Relaxed surfaces of Y2GaPbPt4 (P-3m1)

Miller indices refer to the conventional cell with roughly a = 4.5 Å, c = 9.0 Å. A slab's termination, or an adsorbate's site, needn't be the most stable one. Unless it was free, the lattice is the bulk crystal's, which may come from another functional.

A (0001) slab (2 Ga, 2 Pb, 8 Pt and 4 Y atoms), relaxed in RPBE:
16
Lattice="4.5601 0 0 0 7.8984 0 0 0 24.5742" pbc="T T F"
Pb 0 7.835 7.484
Pt 2.28 6.746 8.685
Pt 0 2.456 8.758
Y 2.28 1.338 10.045
Y 0 5.269 10.06
Pt 2.28 6.54 11.536
Pt 0 2.684 11.568
Ga 2.28 3.955 12.28
Ga 0 7.893 12.294
Pt 2.28 1.266 13.006
Pt 0 5.307 13.038
Y 0 2.611 14.529
Y 2.28 6.579 14.514
Pt 2.28 1.493 15.816
Pt 0 5.101 15.889
Pb 2.28 4.012 17.09

A (0001) slab with O added as an adsorbate (4 Ga, 1 O, 4 Pb, 16 Pt and 8 Y atoms), relaxed in RPBE with the first 22 atoms held:
33
Lattice="4.5601 7.8984 0 -4.5601 7.8984 0 0 0 24.5742" pbc="T T F"
Pb 0 7.835 6.234
Pb 0 15.734 6.234
Pt -2.28 6.746 7.435
Pt 2.28 6.746 7.435
Pt 0 2.456 7.508
Pt 0 10.354 7.508
Y 0 5.269 8.81
Y -2.28 9.236 8.795
Y 2.28 9.236 8.795
Y 0 13.167 8.81
Pt 0 2.684 10.318
Pt -2.28 6.54 10.286
Pt 2.28 6.54 10.286
Pt 0 10.582 10.318
Ga -2.28 3.955 11.03
Ga 2.28 3.955 11.03
Ga 0 7.893 11.044
Ga 0 15.791 11.044
Pt 0 5.307 11.788
Pt -2.28 9.164 11.756
Pt 2.28 9.164 11.756
Pt 0 13.206 11.788
Y 0 10.591 13.242
Y 0 2.125 13.489
Y -2.723 6.792 13.511
Y 2.723 6.792 13.511
O 0 15.749 13.995
Pt 0 4.907 14.446
Pt -1.993 9.424 14.667
Pt 1.993 9.424 14.667
Pt 0 12.779 14.895
Pb -2.126 3.974 15.94
Pb 2.126 3.974 15.94

A (0001) slab (4 Ga, 4 Pb, 16 Pt and 8 Y atoms), relaxed in RPBE with the first 22 atoms held:
32
Lattice="4.5601 7.8984 0 -4.5601 7.8984 0 0 0 24.5742" pbc="T T F"
Pb 0 7.835 6.234
Pb 0 15.734 6.234
Pt -2.28 6.746 7.435
Pt 2.28 6.746 7.435
Pt 0 2.456 7.508
Pt 0 10.354 7.508
Y 0 5.269 8.81
Y -2.28 9.236 8.795
Y 2.28 9.236 8.795
Y 0 13.167 8.81
Pt 0 2.684 10.318
Pt -2.28 6.54 10.286
Pt 2.28 6.54 10.286
Pt 0 10.582 10.318
Ga -2.28 3.955 11.03
Ga 2.28 3.955 11.03
Ga 0 7.893 11.044
Ga 0 15.791 11.044
Pt 0 5.307 11.788
Pt -2.28 9.164 11.756
Pt 2.28 9.164 11.756
Pt 0 13.206 11.788
Y 0 2.604 13.288
Y -2.272 6.581 13.263
Y 2.272 6.581 13.263
Y 0 10.516 13.287
Pt 0 5.092 14.649
Pt -2.274 9.376 14.565
Pt 2.274 9.376 14.565
Pt 0 13.013 14.64
Pb -2.289 3.995 15.831
Pb 2.289 3.995 15.831
